Relaxed crystal structures

Th2N2S (P-3m1), relaxed in HSE06:
{"group": "P-3m1", "cell": {"a": 4.002, "c": 6.922}, "sites": [["Th", "2d", "1/3", "2/3", 0.2892], ["N", "2d", "1/3", "2/3", 0.6306], ["S", "1a", 0, 0, 0]]}

Th2N2Se (P-3m1), relaxed in HSE06:
{"group": "P-3m1", "cell": {"a": 4.024, "c": 7.164}, "sites": [["Th", "2d", "1/3", "2/3", 0.2972], ["N", "2d", "1/3", "2/3", 0.6261], ["Se", "1a", 0, 0, 0]]}

ThS2 (Pnma), relaxed in HSE06:
{"group": "Pnma", "cell": {"a": 7.256, "b": 4.284, "c": 8.608}, "sites": [["Th", "4c", 0.2509, 0.25, 0.1176], ["S", "4c", 0.1395, 0.25, 0.4293], ["S", "4c", 0.0284, 0.25, 0.835]]}

CaThN2 (I41/amd), relaxed in HSE06:
{"group": "I4_1/amd", "origin": 1, "cell": {"a": 5.005, "c": 10.622}, "sites": [["Th", "4a", 0, 0, 0], ["Ca", "4b", 0, 0, 0.5], ["N", "8e", 0, 0, 0.2295]]}

ThSeS (P42/mmc), relaxed in HSE06:
{"group": "P4_2/mmc", "cell": {"a": 4.819, "c": 6.822}, "sites": [["Th", "2c", 0, 0.5, 0], ["Se", "2e", 0, 0, 0.25], ["S", "2f", 0.5, 0.5, 0.25]]}

ThSeS (Pnma), relaxed in HSE06:
{"group": "Pnma", "cell": {"a": 7.495, "b": 4.336, "c": 8.709}, "sites": [["Th", "4c", 0.2681, 0.25, 0.1234], ["S", "4c", 0.1425, 0.25, 0.4318], ["Se", "4c", 0.0319, 0.25, 0.8348]]}

MgThS3 (Cmcm), relaxed in HSE06:
{"group": "Cmcm", "cell": {"a": 3.889, "b": 12.263, "c": 8.895}, "sites": [["Th", "4c", 0, 0.7474, 0.25], ["Mg", "4a", 0, 0, 0], ["S", "4c", 0, 0.0834, 0.25], ["S", "8f", 0, 0.3553, 0.0602]]}

BaThS3 (Cmcm), relaxed in HSE06:
{"group": "Cmcm", "cell": {"a": 4.165, "b": 13.538, "c": 10.229}, "sites": [["Ba", "4c", 0, 0.7417, 0.25], ["Th", "4a", 0, 0, 0], ["S", "4c", 0, 0.0736, 0.25], ["S", "8f", 0, 0.3681, 0.0557]]}

Th2N2Se (P63/mmc), relaxed in HSE06:
{"group": "P6_3/mmc", "cell": {"a": 4.017, "c": 14.463}, "sites": [["Th", "4f", "1/3", "2/3", 0.1007], ["N", "4f", "1/3", "2/3", 0.937], ["Se", "2b", 0, 0, 0.25]]}

MgTh2N2S2 (R-3m), relaxed in r2SCAN:
{"group": "R-3m", "cell": {"a": 3.964, "c": 29.607}, "sites": [["Mg", "3a", 0, 0, 0], ["Th", "6c", 0, 0, 0.2168], ["N", "6c", 0, 0, 0.1359], ["S", "6c", 0, 0, 0.3809]]}

Th2SnN2S2 (R-3m), relaxed in r2SCAN:
{"group": "R-3m", "cell": {"a": 4.029, "c": 31.361}, "sites": [["Sn", "3a", 0, 0, 0], ["Th", "6c", 0, 0, 0.2133], ["N", "6c", 0, 0, 0.1378], ["S", "6c", 0, 0, 0.3894]]}

TlThNS (P-3m1), relaxed in HSE06:
{"group": "P-3m1", "cell": {"a": 4.019, "c": 13.909}, "sites": [["Th", "2d", "1/3", "2/3", 0.3957], ["N", "2d", "1/3", "2/3", 0.5646], ["S", "2c", 0, 0, 0.253], ["Tl", "2d", "1/3", "2/3", 0.8726]]}

Th2Sn2N2S3 (R-3m), relaxed in HSE06:
{"group": "R-3m", "cell": {"a": 4.029, "c": 41.495}, "sites": [["S", "3a", 0, 0, 0], ["Sn", "6c", 0, 0, 0.2917], ["S", "6c", 0, 0, 0.4169], ["Th", "6c", 0, 0, 0.1318], ["N", "6c", 0, 0, 0.1884]]}
